Relaxed surfaces of Ti3PtC (Cmcm)

Miller indices refer to the conventional cell with roughly a = 3.1 Å, b = 10.8 Å, c = 8.2 Å. A slab's termination, or an adsorbate's site, needn't be the most stable one. Unless it was free, the lattice is the bulk crystal's, which may come from another functional.

A (130) slab (10 C, 10 Pt and 30 Ti atoms), relaxed in r2SCAN:
50
Lattice="7.192 0 0 0 8.3304 0 0 0 25.2432" pbc="T T F"
Pt 2.179 6.248 7.532
Ti 4.799 6.248 7.628
Ti 0.093 4.546 7.782
Ti 0.093 7.949 7.782
C 5.272 0.012 7.871
C 5.272 4.153 7.871
Ti 3.206 0.426 8.222
Ti 3.206 3.739 8.222
Ti 5.65 2.083 8.319
Pt 1.134 2.083 8.475
Pt 0.134 6.248 9.682
Ti 2.874 6.248 9.934
Ti 5.309 4.604 10.009
Ti 5.309 7.891 10.009
C 3.27 0.008 10.246
C 3.27 4.157 10.246
Ti 1.224 0.442 10.573
Ti 3.679 2.083 10.587
Ti 1.224 3.723 10.573
Pt 6.328 2.083 10.831
Pt 5.429 6.248 12.08
Ti 3.355 4.603 12.318
Ti 0.898 6.248 12.279
Ti 3.355 7.892 12.318
C 1.321 0 12.622
C 1.321 4.165 12.622
Ti 6.48 0.438 12.925
Ti 6.48 3.727 12.925
Ti 1.745 2.083 12.964
Pt 4.405 2.083 13.163
Pt 3.507 6.248 14.412
Ti 1.418 4.608 14.67
Ti 6.156 6.248 14.656
Ti 1.418 7.888 14.67
C 6.565 4.174 14.998
C 6.565 8.322 14.998
Ti 4.526 0.439 15.234
Ti 4.526 3.726 15.234
Ti 6.961 2.083 15.31
Pt 2.509 2.083 15.561
Pt 1.508 6.248 16.768
Ti 4.184 6.248 16.925
Ti 6.629 4.591 17.022
Ti 6.629 7.904 17.022
C 4.563 4.177 17.372
C 4.563 8.318 17.372
Ti 2.55 0.381 17.461
Ti 2.55 3.784 17.461
Ti 5.035 2.083 17.615
Pt 0.464 2.083 17.711

A (130) slab with Pt2Ti6 beyond the crystal's formula (18 C, 20 Pt and 60 Ti atoms), relaxed in r2SCAN:
98
Lattice="8.3304 0 0 0 14.384 0 0 0 25.2432" pbc="T T F"
Pt 6.255 4.982 7.49
Pt 6.324 12.131 7.478
Ti 6.257 2.381 7.629
Ti 6.124 9.559 7.644
Ti 7.94 6.93 7.815
Ti 4.553 7.058 7.802
C 4.134 9.093 7.841
Ti 4.571 14.279 7.775
Ti 7.932 14.282 7.789
C 0.025 1.902 7.883
C 4.157 1.902 7.879
Ti 0.436 3.96 8.244
Ti 3.74 3.969 8.228
Ti 3.722 11.163 8.232
Ti 0.467 11.284 8.247
Ti 2.088 1.523 8.326
Ti 2.161 8.717 8.358
Pt 2.056 6.051 8.471
Pt 2.107 13.246 8.483
Pt 6.278 7.068 9.667
Pt 6.242 14.241 9.681
Ti 6.25 4.318 9.917
Ti 6.247 11.507 9.896
Ti 4.61 1.873 10.013
Ti 7.89 1.872 10.021
Ti 4.602 9.075 10.024
Ti 7.897 9.083 9.994
C 4.164 3.917 10.248
C 0.012 11.121 10.239
C 0.006 3.908 10.26
C 4.16 11.119 10.257
Ti 2.088 3.51 10.598
Ti 0.436 5.95 10.581
Ti 3.721 5.967 10.57
Ti 2.088 10.695 10.578
Ti 0.443 13.167 10.584
Ti 3.73 13.161 10.571
Pt 2.079 0.861 10.839
Pt 2.074 8.038 10.824
Pt 6.247 1.763 12.091
Pt 6.251 8.954 12.064
Ti 4.604 3.838 12.32
Ti 7.897 3.831 12.332
Ti 6.244 6.294 12.278
Ti 4.611 11.027 12.317
Ti 7.894 11.03 12.304
Ti 6.25 13.486 12.277
C 0 5.871 12.622
C 4.165 5.871 12.622
C 0 13.063 12.622
C 4.165 13.063 12.622
Ti 0.437 0.712 12.939
Ti 3.72 0.714 12.926
Ti 0.433 7.91 12.911
Ti 3.726 7.904 12.923
Ti 2.087 5.448 12.965
Ti 2.08 12.64 12.966
Pt 2.079 2.787 13.18
Pt 2.083 9.979 13.152
Pt 6.257 3.703 14.419
Pt 6.251 10.88 14.404
Ti 6.242 8.232 14.645
Ti 6.243 1.047 14.666
Ti 4.609 5.775 14.673
Ti 7.895 5.791 14.662
Ti 4.601 12.965 14.673
Ti 7.888 12.959 14.659
C 4.17 0.623 14.986
C 8.318 0.621 15.005
C 4.166 7.824 14.996
C 8.324 7.833 14.984
Ti 0.433 2.659 15.249
Ti 3.729 2.666 15.22
Ti 0.44 9.87 15.222
Ti 3.721 9.868 15.23
Ti 2.084 0.234 15.347
Ti 2.081 7.424 15.326
Pt 2.053 4.674 15.576
Pt 2.088 11.884 15.562
Pt 6.274 5.691 16.773
Pt 6.224 12.88 16.76
Ti 6.17 3.025 16.886
Ti 6.242 10.219 16.917
Ti 7.863 0.458 16.996
Ti 4.608 0.578 17.011
Ti 4.59 7.772 17.015
Ti 7.894 7.782 17
C 4.196 2.649 17.402
Ti 3.778 4.684 17.442
Ti 0.39 4.812 17.428
C 4.174 9.84 17.364
C 8.306 9.84 17.361
Ti 0.399 11.844 17.454
Ti 3.759 11.846 17.469
Ti 2.206 2.183 17.599
Ti 2.073 9.361 17.615
Pt 2.075 6.759 17.754
Pt 2.006 13.995 17.765

A (130) slab with Pt2Ti6 beyond the crystal's formula (8 C, 10 Pt and 30 Ti atoms), relaxed in r2SCAN:
48
Lattice="7.192 0 0 0 8.3304 0 0 0 25.2432" pbc="T T F"
Pt 2.27 6.313 7.454
Ti 4.835 6.134 7.646
Ti 0.148 4.574 7.798
Ti 0.277 7.953 7.836
C 5.311 4.141 7.851
Ti 3.238 3.732 8.236
Ti 3.144 0.474 8.271
Ti 5.685 2.171 8.368
Pt 1.154 2.078 8.474
Pt 0.132 6.275 9.666
Ti 2.885 6.251 9.885
Ti 5.317 4.61 10.031
Ti 5.311 7.898 10.011
C 3.279 0.012 10.256
C 3.27 4.168 10.26
Ti 1.234 0.436 10.59
Ti 3.691 2.096 10.583
Ti 1.224 3.729 10.567
Pt 6.35 2.072 10.832
Pt 5.429 6.25 12.078
Ti 3.355 4.612 12.32
Ti 0.899 6.247 12.279
Ti 3.359 7.901 12.318
C 1.321 0 12.622
C 1.321 4.165 12.622
Ti 6.476 0.43 12.925
Ti 6.48 3.719 12.924
Ti 1.744 2.084 12.964
Pt 4.406 2.08 13.165
Pt 3.484 6.259 14.411
Ti 1.419 4.601 14.676
Ti 6.144 6.235 14.66
Ti 1.408 7.894 14.653
C 6.564 4.163 14.984
C 6.556 8.318 14.988
Ti 4.523 0.432 15.232
Ti 4.517 3.721 15.212
Ti 6.949 2.08 15.358
Pt 2.51 2.055 15.577
Pt 1.488 6.252 16.77
Ti 4.149 6.159 16.875
Ti 6.596 4.598 17.007
Ti 6.69 7.856 16.972
Ti 2.366 0.378 17.407
Ti 2.495 3.757 17.446
C 4.523 4.19 17.393
Ti 4.999 2.196 17.597
Pt 0.373 2.017 17.789

A (130) slab with Pt6Ti18 beyond the crystal's formula (14 C, 20 Pt and 60 Ti atoms), relaxed in r2SCAN:
94
Lattice="8.3304 0 0 0 14.384 0 0 0 25.2432" pbc="T T F"
Pt 6.301 4.912 7.449
Pt 6.256 12.039 7.412
Ti 6.13 2.331 7.649
Ti 6.246 9.503 7.698
Ti 4.609 6.914 7.791
Ti 7.93 6.948 7.825
Ti 7.92 14.055 7.825
Ti 4.574 14.219 7.826
C 4.137 1.865 7.858
Ti 3.684 11.208 8.25
Ti 3.73 3.936 8.253
Ti 0.483 4.06 8.271
Ti 0.478 11.166 8.266
Ti 2.166 1.501 8.369
Ti 2.097 8.713 8.429
Pt 2.108 6.063 8.468
Pt 2.045 13.215 8.477
Pt 6.243 7.072 9.661
Pt 6.288 14.251 9.675
Ti 6.248 11.491 9.85
Ti 6.252 4.299 9.886
Ti 4.605 1.867 10.041
Ti 7.906 1.879 10.005
Ti 4.594 9.077 9.999
Ti 7.9 9.072 10.016
C 0.012 3.917 10.251
C 4.168 3.913 10.269
C 0.004 11.108 10.271
C 4.162 11.123 10.255
Ti 2.092 3.5 10.589
Ti 0.434 5.965 10.582
Ti 3.743 5.956 10.569
Ti 2.087 10.688 10.585
Ti 0.431 13.141 10.582
Ti 3.723 13.163 10.574
Pt 2.073 0.842 10.838
Pt 2.08 8.023 10.839
Pt 6.253 1.764 12.076
Pt 6.244 8.949 12.068
Ti 4.606 3.834 12.33
Ti 7.903 3.836 12.314
Ti 6.251 6.287 12.282
Ti 4.61 11.03 12.304
Ti 7.888 11.024 12.319
Ti 6.243 13.487 12.279
C 0 5.871 12.622
C 4.165 5.871 12.622
C 0 13.063 12.622
C 4.165 13.063 12.622
Ti 0.442 0.717 12.924
Ti 3.72 0.711 12.94
Ti 0.427 7.905 12.929
Ti 3.724 7.908 12.914
Ti 2.08 5.454 12.961
Ti 2.087 12.639 12.964
Pt 2.086 2.792 13.176
Pt 2.077 9.978 13.168
Pt 6.251 3.718 14.404
Pt 6.257 10.9 14.406
Ti 6.243 1.053 14.658
Ti 4.588 5.785 14.674
Ti 7.897 5.776 14.661
Ti 6.239 8.241 14.655
Ti 4.608 12.962 14.669
Ti 7.899 12.984 14.661
C 4.169 0.618 14.988
C 8.326 0.634 14.972
C 4.163 7.828 14.974
C 8.318 7.825 14.992
Ti 0.43 2.669 15.227
Ti 3.737 2.665 15.244
Ti 0.425 9.862 15.238
Ti 3.726 9.874 15.202
Ti 2.083 0.251 15.394
Ti 2.079 7.443 15.357
Pt 2.087 4.669 15.582
Pt 2.043 11.874 15.568
Ti 6.233 3.029 16.814
Pt 6.222 5.678 16.776
Pt 6.285 12.911 16.766
Ti 6.164 10.241 16.874
Ti 4.646 0.534 16.994
Ti 7.852 0.576 16.977
Ti 7.847 7.681 16.972
Ti 4.6 7.806 16.991
Ti 0.4 4.793 17.418
C 4.193 9.876 17.386
Ti 3.756 11.907 17.417
Ti 0.41 12.07 17.418
Ti 2.084 2.239 17.545
Ti 3.721 4.828 17.452
Ti 2.201 9.411 17.594
Pt 2.029 6.83 17.794
Pt 2.074 14.087 17.831
